Relaxed crystal structures

TbCuO2 (R-3m), relaxed in r2SCAN:
{"group": "R-3m", "cell": {"a": 3.56, "c": 17.001}, "sites": [["Tb", "3a", 0, 0, 0], ["Cu", "3b", 0, 0, 0.5], ["O", "6c", 0, 0, 0.3937]]}
